Relaxed surfaces of AlZrW4 (P4/nmm)

Miller indices refer to the conventional cell with roughly a = 3.2 Å, c = 19.7 Å. A slab's termination, or an adsorbate's site, needn't be the most stable one. Unless it was free, the lattice is the bulk crystal's, which may come from another functional.

A (001) slab (2 Al, 8 W and 2 Zr atoms), relaxed in r2SCAN:
12
Lattice="3.177 0 0 0 3.177 0 0 0 33.5888" pbc="T T F"
Al 2.383 2.383 7.726
Zr 0.794 0.794 9.461
W 2.383 2.383 11.306
W 0.794 0.794 12.816
W 2.383 2.383 14.444
W 0.794 0.794 15.992
W 2.383 2.383 17.596
W 0.794 0.794 19.145
W 2.383 2.383 20.773
W 0.794 0.794 22.283
Zr 2.383 2.383 24.128
Al 0.794 0.794 25.863
